Relaxed structures: amorphous Ge21Sn6Te38Se35

A learned potential made each cell by melting and quenching, and DFT then relaxed it at 0 K.

A cell of the glass, with its volume free (21 Ge, 35 Se, 6 Sn and 38 Te atoms), relaxed in r2SCAN+rVV10:
100
Lattice="14.8545 0 0 0 14.8545 0 0 0 14.8545" pbc="T T T"
Ge 12.114 4.334 0.143
Se 4.758 8.627 0.088
Te 7.053 12.158 0.057
Sn 4.039 13.59 0.19
Se 8.672 6.068 0.335
Se 12.638 0.314 0.467
Se 12.574 6.618 0.559
Sn 10.286 1.187 1.021
Ge 3.076 4.444 1.013
Ge 10.446 7.534 1.026
Se 5.086 1.047 1.097
Te 1.698 6.691 1.092
Se 5.493 4.704 1.203
Ge 5.923 10.233 1.45
Se 10.756 11.989 1.369
Se 13.629 9.597 1.487
Se 10.883 3.477 2.033
Sn 5.388 7.065 2.132
Ge 8.655 12.842 2.081
Te 14.79 12.06 2.305
Ge 13.756 0.824 2.539
Se 4.057 11.061 2.666
Se 8.691 0.21 2.782
Se 7.217 8.75 2.803
Se 0.947 14.528 2.754
Te 14.368 3.332 3.129
Te 2.259 3.114 3.165
Ge 12.266 12.596 3.158
Se 10.421 8.161 3.321
Ge 12.647 9.057 3.541
Te 7.699 3.506 3.662
Se 3.749 7.17 4.12
Se 7.979 11.738 4.06
Se 12.274 14.731 4.19
Sn 5.473 12.243 4.44
Se 4.703 14.688 4.357
Te 1.236 9.541 4.598
Te 14.135 7.374 4.862
Se 12.193 11.007 4.907
Te 5.42 3.444 5.166
Te 11.764 5.558 5.247
Te 9.591 2.514 5.545
Ge 5.26 6.041 5.617
Te 7.596 7.15 5.726
Te 1.809 12.752 6.224
Se 5.499 10.785 6.497
Ge 3.547 14.651 6.485
Te 7.521 0.802 6.635
Se 2.285 1.87 6.573
Te 13.478 3.927 6.742
Se 9.688 12.301 7.136
Te 1.762 8.946 7.266
Ge 3.306 11.016 7.441
Te 8.283 5.052 7.472
Te 10.629 7.239 7.707
Te 12.556 9.332 7.751
Se 4.38 6.283 7.851
Te 0.509 1.181 8.239
Te 11.175 1.206 8.232
Ge 9.155 14.37 8.181
Te 5.224 14.283 8.427
Te 14.754 5.59 8.498
Ge 11.042 11.196 8.767
Ge 6.445 6.075 9.074
Se 12.542 12.919 9.359
Te 5.293 2.407 9.668
Te 9.783 3.036 9.784
Se 6.967 8.423 9.772
Ge 9.435 8.276 9.925
Te 4.131 11.307 9.904
Ge 7.632 1.673 10.543
Te 12.948 5.454 10.537
Te 1.528 2.252 10.629
Te 8.124 13.973 10.555
Te 3.27 8.776 10.677
Te 14.145 9.283 10.67
Se 9.864 10.507 10.727
Se 1.116 12.95 10.84
Ge 13.867 11.821 10.982
Te 5.653 4.826 11.229
Se 13.026 0.646 11.512
Se 9.776 6.613 11.586
Ge 0.467 0.156 11.851
Sn 13.467 3.148 12.05
Te 4.633 14.416 12.295
Te 6.226 8.373 12.419
Ge 1.305 9.151 12.411
Se 11.045 3.721 13.014
Te 7.56 2.646 13.062
Se 12.866 12.061 13.142
Te 0.851 6.71 13.326
Te 3.146 3.486 13.382
Ge 8.602 7.651 13.376
Se 8.983 0.555 13.717
Ge 5.027 1.642 13.711
Se 2.105 10.729 14.049
Se 1.106 0.014 14.175
Sn 0.203 12.44 14.345
Se 9.945 9.331 14.396
Te 14.542 3.466 14.619

A cell of the glass, with its volume free (21 Ge, 35 Se, 6 Sn and 38 Te atoms), relaxed in r2SCAN+rVV10:
100
Lattice="14.8685 0 0 0 14.8685 0 0 0 14.8685" pbc="T T T"
Te 7.258 13.038 0.041
Te 12.735 13.417 0.248
Ge 13 5.291 0.437
Te 6.69 5.69 0.603
Se 11.922 9.632 0.703
Te 9.905 1.561 0.928
Se 10.878 6.226 0.978
Se 13.197 3.04 1.097
Te 2.72 3.996 1.425
Ge 7.085 8.168 1.392
Te 14.597 0.111 1.558
Ge 7.749 0.226 1.561
Se 14.373 6.768 1.719
Ge 13.137 11.371 1.725
Se 5.892 1.77 1.828
Te 9.147 11.807 1.755
Te 5.067 9.793 1.891
Se 0.606 10.796 1.924
Ge 12.248 7.784 2.13
Te 3.577 13.433 2.076
Te 3.045 6.653 2.231
Ge 6.533 5.682 3.224
Ge 4.233 0.783 3.298
Ge 12.499 3.09 3.417
Se 8.245 7.473 3.496
Sn 0.983 13.121 3.609
Te 8.868 13.888 3.589
Te 2.122 2.429 3.665
Te 9.915 3.497 3.738
Se 12.335 11.882 3.909
Te 12.818 0.591 4.074
Te 0.609 9.17 4.092
Se 4.543 6.546 4.246
Te 5.965 10.992 4.18
Se 11.637 8.058 4.425
Se 6.684 3.632 4.48
Te 14.336 4.609 4.487
Ge 13.108 9.892 4.951
Se 5.458 0.119 5.256
Sn 6.976 8.72 5.676
Te 3 11.517 5.779
Te 9.948 5.135 6.12
Te 1.443 0.38 6.176
Te 10.91 0.981 6.305
Te 2.054 5.998 6.323
Se 9.288 10.022 6.413
Ge 3.66 13.974 6.426
Ge 7.464 4.531 6.553
Te 0.288 12.463 6.709
Se 0.393 7.885 6.85
Te 13.782 3.678 7.017
Se 13.344 10.327 7.253
Se 5.97 6.212 7.472
Te 12.159 13.998 7.818
Sn 13.199 6.346 7.887
Se 7.902 13.358 8.184
Se 7.091 2.874 8.252
Ge 8.207 10.991 8.25
Se 5.84 10.408 8.351
Se 4.135 14.268 8.759
Ge 2.225 5.548 8.858
Sn 11.107 8.723 8.862
Ge 5.547 4.477 9.089
Ge 5.829 12.686 9.145
Se 13.964 0.409 9.22
Se 3.366 3.499 9.217
Te 9.292 6.329 9.17
Se 3.446 7.477 9.491
Ge 1.285 12.919 9.682
Se 10.764 2.72 9.897
Se 14.859 5.401 9.906
Se 2.592 10.706 10.005
Se 9.281 10.38 10.288
Sn 7.412 8.234 10.573
Te 14.388 11.054 10.803
Te 11.184 5.147 10.85
Te 7.207 0.744 11.087
Se 12.183 12.456 11.201
Se 6.177 5.317 11.279
Ge 13.491 14.438 11.399
Se 5.821 12.514 11.538
Ge 4.307 6.828 11.593
Te 11.998 8.143 11.726
Ge 4.056 10.91 11.819
Ge 14.231 6.875 11.876
Te 9.505 14.338 11.868
Ge 10.679 1.768 12.046
Te 0.845 13.445 12.443
Se 5.14 8.842 12.62
Se 12.843 1.244 12.943
Te 2.229 0.977 13.008
Te 8.685 7.263 13.01
Se 13.747 4.831 13.078
Te 1.253 8.14 13.09
Te 2.605 5.742 13.191
Te 6.233 1.298 13.571
Te 9.612 3.438 13.761
Se 3.227 11.628 13.907
Sn 4.117 14.161 14.191
Se 8.358 9.26 14.571

A cell of the glass, with its volume free (21 Ge, 35 Se, 6 Sn and 38 Te atoms), relaxed in r2SCAN+rVV10:
100
Lattice="14.8815 0 0 0 14.8815 0 0 0 14.8815" pbc="T T T"
Se 9.733 9.278 0.629
Se 8.094 12.804 0.57
Ge 1.957 4.851 0.685
Te 2.606 11.994 0.746
Sn 2 0.005 0.934
Se 8.435 5.621 1.092
Ge 11.014 14.776 1.054
Se 9.179 1.313 1.24
Se 12.975 1.332 1.376
Se 0.042 6.047 1.36
Se 5.687 9.734 1.38
Ge 7.917 10.595 1.481
Ge 1.137 8.183 1.565
Te 14.198 10.067 1.552
Se 4.579 0.357 1.945
Ge 4.599 2.652 1.96
Ge 5.002 12.332 1.956
Sn 10.897 3.299 2.066
Ge 9.539 7.449 2.147
Se 2.6 3.775 2.745
Te 11.485 12.81 2.697
Se 11.725 6.668 2.756
Se 6.455 3.436 3.304
Sn 4.636 5.914 3.546
Sn 1.531 11.554 3.539
Ge 13.765 0.823 3.613
Te 2.522 8.229 3.788
Te 12.706 9.551 3.845
Se 8.233 10.85 3.877
Te 1.175 14.568 3.918
Se 14.189 3.145 4.083
Sn 5.157 9.739 4.186
Ge 8.682 8.523 4.254
Se 4.166 12.211 4.345
Te 7.364 14.711 4.575
Te 11.902 14.375 4.923
Ge 5.928 1.915 5.116
Ge 11.014 6.408 5.069
Se 10.472 2.633 5.206
Se 3.568 2.093 5.511
Te 8.971 4.868 5.495
Te 6.894 7.214 5.516
Ge 12.608 3.387 5.81
Se 10.445 8.566 5.887
Te 13.574 11.316 5.858
Te 1.25 5.386 6.282
Te 3.922 4.608 6.367
Se 12.786 5.685 6.454
Te 6.873 13.624 7.041
Se 6.838 2.895 7.095
Te 14.359 8.928 7.056
Se 4.2 7.837 7.247
Te 3.435 13.834 7.566
Te 0.746 2.016 7.687
Se 13.06 2.007 7.676
Se 1.767 10.497 8.156
Te 0.656 14.152 8.225
Ge 7.416 0.949 8.371
Te 10.545 12.339 8.535
Se 9.701 1.466 8.723
Ge 2.471 8.338 8.862
Te 0.944 6.158 9.014
Se 7.369 9.47 9.101
Ge 5.597 7.898 9.194
Se 6.32 5.646 9.28
Te 3.877 11.768 9.308
Te 3.833 1.859 9.63
Te 13.266 8.951 9.724
Te 12.986 11.699 9.964
Ge 10.393 14.469 10
Se 9.999 6.573 10.107
Se 6.11 0.805 10.386
Te 12.9 0.102 10.514
Te 13.279 4.352 10.699
Se 3.921 8.48 10.794
Ge 7.925 5.998 10.99
Te 1.854 14.602 11.166
Se 3.931 3.825 11.31
Ge 7.525 9.769 11.477
Te 8.689 0.01 12.114
Te 0.016 5.961 12.222
Te 9.842 10.76 12.246
Te 0.636 12.262 12.163
Se 6.032 11.45 12.33
Te 12.391 2.304 12.425
Te 8.105 3.952 12.545
Se 7.064 7.676 12.543
Sn 10.426 7.711 12.456
Te 13.223 8.068 12.92
Ge 8.078 12.501 13.026
Te 3.883 0.053 13.203
Ge 3.534 2.613 13.311
Te 11.539 13.934 13.51
Ge 9.81 5.431 13.901
Se 1.31 3.085 14.104
Se 2.347 8.458 14.426
Te 14.13 13.092 14.377
Se 11.804 4.23 14.475
Se 5.237 3.583 14.741
Te 3.889 6.388 14.702

A cell of the glass, with its volume free (21 Ge, 35 Se, 6 Sn and 38 Te atoms), relaxed in r2SCAN+rVV10:
100
Lattice="14.8213 0 0 0 14.8213 0 0 0 14.8213" pbc="T T T"
Se 0.816 8.973 0.081
Se 12.092 2.425 0.173
Te 9.512 11.572 0.319
Se 3.761 6.606 0.878
Ge 1.443 12.888 0.887
Se 2.044 0.282 1.138
Sn 7.633 0.872 1.238
Te 4.917 2.817 1.436
Ge 6.89 4.573 1.485
Te 0.089 4.757 1.651
Ge 12.141 7.696 1.865
Te 12.302 10.304 1.897
Te 10.535 14.731 1.875
Se 8.765 3.246 2.12
Te 9.668 7.002 2.392
Te 14.438 0.972 2.455
Te 6.356 8.564 2.791
Sn 2.307 5.873 2.851
Se 0.885 11.794 2.966
Te 11.151 4.668 3.295
Te 6.641 13.512 3.637
Te 6.552 5.96 3.683
Se 1.661 8.2 3.724
Te 11.887 1.425 3.861
Te 9.346 13.089 3.852
Te 13.225 6.539 3.967
Ge 0.335 13.851 4.03
Se 3.29 4.173 4.593
Te 4.549 10.984 4.622
Te 7.721 9.772 4.866
Te 10.095 8.208 5.038
Te 2.517 0.024 5.059
Te 7.026 2.389 5.457
Ge 3.07 8.981 5.482
Te 12.178 11.126 5.705
Se 13.751 2.814 5.977
Te 13.347 13.636 6.005
Te 5.912 -0.001 6.223
Se 4.708 7.49 6.375
Te 9.537 2.156 6.468
Ge 3.359 5.571 6.504
Te 3.279 12.655 6.53
Se 1.02 5.894 6.734
Se 7.935 5.81 7.089
Se 1.688 9.69 7.323
Sn 1.331 2.479 7.36
Se 8.956 12.904 7.431
Ge 0.255 12.594 7.906
Te 10.011 8.675 8.142
Ge 12.922 3.065 8.159
Ge 9.189 4.074 8.185
Se 4.322 4.353 8.336
Ge 0.957 7.636 8.346
Te 7.297 9.19 8.413
Sn 10.869 11.44 8.361
Se 11.449 5.008 8.459
Te 4.606 1.257 8.715
Se 0.841 0.081 8.845
Se 11.725 1.082 8.831
Ge 6.455 5.403 8.905
Te 13.479 8.322 9.254
Se 14.742 3.555 9.511
Se 13.195 12.51 9.676
Ge 8.188 12.898 9.682
Te 5.841 11.728 9.835
Ge 13.556 0.085 9.957
Te 3.875 13.765 10.046
Se 7.761 3.799 10.106
Se 2.112 6.922 10.285
Se 7.958 0.31 10.405
Sn 3.633 9.193 10.367
Te 6.499 7.519 10.483
Se 9.751 11.563 10.81
Sn 12.563 5.379 11.126
Te 2.966 2.664 11.463
Se 10.394 6.947 11.452
Se 1.281 10.59 11.452
Se 10.866 3.22 11.659
Ge 0.047 8.299 11.669
Se 14.22 0.886 12.096
Te 5.177 4.354 12.467
Te 3.353 0.225 12.616
Se 12.601 10.004 12.556
Se 11.1 14.211 12.594
Ge 8.803 14.763 12.584
Ge 12.063 1.537 12.846
Se 4.226 8.746 12.958
Ge 11.187 8.165 13.268
Ge 2.417 10.094 13.509
Se 8.223 2.011 13.597
Te 7.421 12.95 13.882
Te 1.27 3.75 14.034
Te 7.225 5.891 14.118
Ge 10.074 3.796 14.186
Te 8.932 9.017 14.284
Se 14.361 12.736 14.263
Se 12.648 6.726 14.546
Ge 3.681 4.487 14.597
Ge 13.811 10.47 14.602
Se 3.361 11.921 14.684

A cell of the glass, with its volume free (21 Ge, 35 Se, 6 Sn and 38 Te atoms), relaxed in r2SCAN+rVV10:
100
Lattice="14.9409 0 0 0 14.9409 0 0 0 14.9409" pbc="T T T"
Se 2.202 5.624 0.205
Se 9.876 12.175 0.273
Te 3.467 13.836 0.423
Te 12.086 4.98 0.514
Se 4.038 2.183 0.608
Te 0.615 8.901 0.604
Te 8.292 7.226 0.95
Ge 4.043 11.449 1.325
Se 13.397 12.045 1.438
Se 6.399 11.121 1.466
Ge 6.198 2.418 1.692
Ge 3.303 4.117 1.675
Se 11.165 0.868 1.816
Te 0.194 1.117 1.968
Te 9.404 4.805 1.967
Sn 11.209 13.277 2.192
Te 12.535 8.377 2.367
Se 1.467 7.984 2.863
Te 5.566 4.732 3.044
Te 6.629 0.161 3.056
Te 8.814 8.855 3.077
Te 1.85 14.438 3.473
Se 1.872 3.9 3.556
Se 3.479 11.234 3.632
Ge 5.847 10.873 3.793
Te 12.99 4.602 3.914
Te 10.921 6.562 4.03
Ge 14.389 8.31 4.155
Se 10.247 12.557 4.453
Te 6.564 8.534 4.723
Te 10.313 1.837 4.803
Ge 3.801 3.989 4.974
Te 7.564 1.652 5.16
Te 14.11 10.653 5.309
Te 6.912 12.736 5.325
Se 8.837 5.404 5.64
Ge 2.019 0.776 5.75
Te 14.236 6.226 5.743
Ge 10.923 14.438 5.794
Te 3.335 8.225 5.867
Se 13.246 14.055 5.855
Te 4.409 1.752 6.237
Se 0.499 2.535 6.289
Te 4.478 13.145 6.523
Se 10.098 9.019 6.622
Te 3.684 5.636 6.934
Ge 9.04 6.979 7.337
Se 1.533 14.153 7.444
Sn 14.194 0.697 7.645
Ge 14.846 10.095 7.715
Te 12.148 2.776 8.065
Te 2.395 9.467 8.132
Te 9.808 14.03 8.089
Se 6.855 6.999 8.254
Se 13.748 8.152 8.529
Te 8.231 3.368 8.635
Ge 11.423 8.672 8.562
Se 7.461 10.812 8.674
Ge 10.06 1.511 9.042
Se 10.487 6.578 9.22
Sn 5.148 12.091 9.287
Se 14.681 11.83 9.368
Te 0.381 4.778 9.631
Se 6.716 14.299 9.552
Ge 6.895 8.832 9.755
Se 10.971 10.578 9.884
Sn 1.836 2.17 10.01
Se 4.789 2.692 9.996
Se 14.445 0.412 10.254
Se 4.637 8.872 10.578
Ge 5.238 0.471 10.907
Ge 13.094 10.881 10.906
Sn 12.755 2.294 11.034
Se 8.088 4.303 10.96
Te 2.229 6.318 10.965
Se 3.146 14.263 11.258
Se 10.391 1.25 11.373
Te 12.67 5.248 11.449
Ge 6.106 3.313 11.884
Se 7.906 8.448 11.952
Te 13.914 8.784 12.229
Se 12.701 12.687 12.456
Ge 5.791 9.33 12.595
Se 2.064 2.533 12.701
Se 2.276 10.97 12.714
Te 6.295 11.886 12.797
Se 6.346 1.173 12.916
Ge 2.875 4.731 12.961
Ge 3.838 12.755 13.003
Se 5.234 5.038 13.225
Te 10.4 5.197 13.241
Te 14.316 5.489 13.621
Te 14.082 1.924 13.699
Te 11.634 8.976 13.747
Te 11.824 0.35 14.304
Se 4.601 8.19 14.318
Ge 12.004 11.453 14.414
Ge 2.918 9.856 14.733
Sn 14.921 14.12 14.748
Te 8.047 3.237 14.919

A cell of the glass, with its volume free (21 Ge, 35 Se, 6 Sn and 38 Te atoms), relaxed in r2SCAN+rVV10:
100
Lattice="15.0154 0 0 0 15.0154 0 0 0 15.0154" pbc="T T T"
Ge 4.651 12.671 0.1
Se 2.796 3.975 0.46
Se 6.033 1.784 0.572
Te 12.133 4.027 0.573
Te 14.431 5.595 0.655
Te 12.12 13.322 0.676
Se 3.376 10.817 0.774
Se 12.173 0.997 1.054
Se 7.752 7.387 1.485
Se 8.787 14.248 1.537
Ge 5.622 6.365 1.854
Ge 0.963 3.91 2.015
Ge 6.661 0.134 2.143
Te 11.21 7.251 2.146
Sn 4.346 2.895 2.15
Te 8.932 3.302 2.229
Sn 13.104 10.656 2.232
Se 5.007 13.494 2.29
Ge 10.169 0.995 2.393
Te 0.29 8.716 2.416
Ge 5.108 10.051 2.503
Ge 0.366 1.488 2.643
Se 4.041 7.803 2.769
Ge 13.69 6.547 3.15
Te 14.272 13.177 3.111
Se 5.687 4.615 3.492
Se 2.857 1.31 3.599
Se 1.69 5.297 3.866
Te 3.125 10.97 4.172
Se 6.718 1.035 4.341
Te 9.975 4.537 4.429
Ge 10.717 8.148 4.519
Se 7.591 12.056 4.454
Se 10.793 0.299 4.605
Se 14.202 2.35 4.638
Se 11.752 10.424 4.638
Sn 8.496 14.362 5.131
Te 0.877 13.392 5.417
Ge 0.904 3.735 5.479
Se 0.187 9.463 5.734
Se 12.216 6.93 5.966
Te 8.637 8.477 6.06
Te 2.978 2.281 6.159
Ge 12.949 9.168 6.332
Se 4.501 13.551 6.496
Te 8.626 3.384 6.562
Ge 6.598 12.333 6.603
Sn 3.698 10.189 6.738
Te 6.404 5.075 6.93
Se 3.524 7.61 7.028
Te 13.892 14.494 7.03
Sn 1.017 7.555 7.289
Te 14.933 5.037 7.511
Se 8.23 13.752 7.615
Se 6.077 10.326 7.724
Te 11.685 2.929 8.083
Se 6.107 1.452 8.191
Ge 9.969 8.58 8.361
Se 12 9.883 8.366
Se 2.216 11.425 8.439
Ge 4.696 14.603 8.623
Te 14.011 1.929 9.129
Te 2.588 2.962 9.131
Te 13.998 12.774 9.232
Se 10.336 6.426 9.347
Te 6.424 5.165 9.64
Se 0.149 8.274 9.586
Te 2.403 0.276 9.714
Ge 5.179 2.895 9.808
Se 8.62 9.978 9.769
Te 11.318 12.843 9.757
Te 9.739 1.928 9.907
Ge 1.959 9.726 10.063
Se 5.604 13.188 10.285
Se 3.987 8.641 10.582
Te 13.777 4.164 11.109
Te 11.166 0.113 11.377
Ge 10.305 6.952 11.689
Te 2.413 6.27 11.905
Ge 8.956 9.026 11.916
Se 5.466 2.138 12.034
Se 1.427 10.852 12.043
Te 12.385 10.058 12.075
Ge 5.389 14.748 12.109
Te 1.065 3.903 12.637
Se 6.807 8.452 12.766
Ge 3.691 9.97 12.76
Te 12.572 7.425 12.928
Te 9.027 5.061 12.97
Sn 12.272 2.463 13.101
Te 13.654 13.528 13.356
Se 7.378 14.381 13.352
Te 10.116 10.74 13.499
Te 3.284 14.193 13.534
Te 14.727 1.013 13.796
Te 6.824 11.94 13.802
Ge 7.42 6.674 14.229
Te 2.577 7.7 14.276
Se 5.358 5.554 14.598
Te 0.196 9.2 14.618
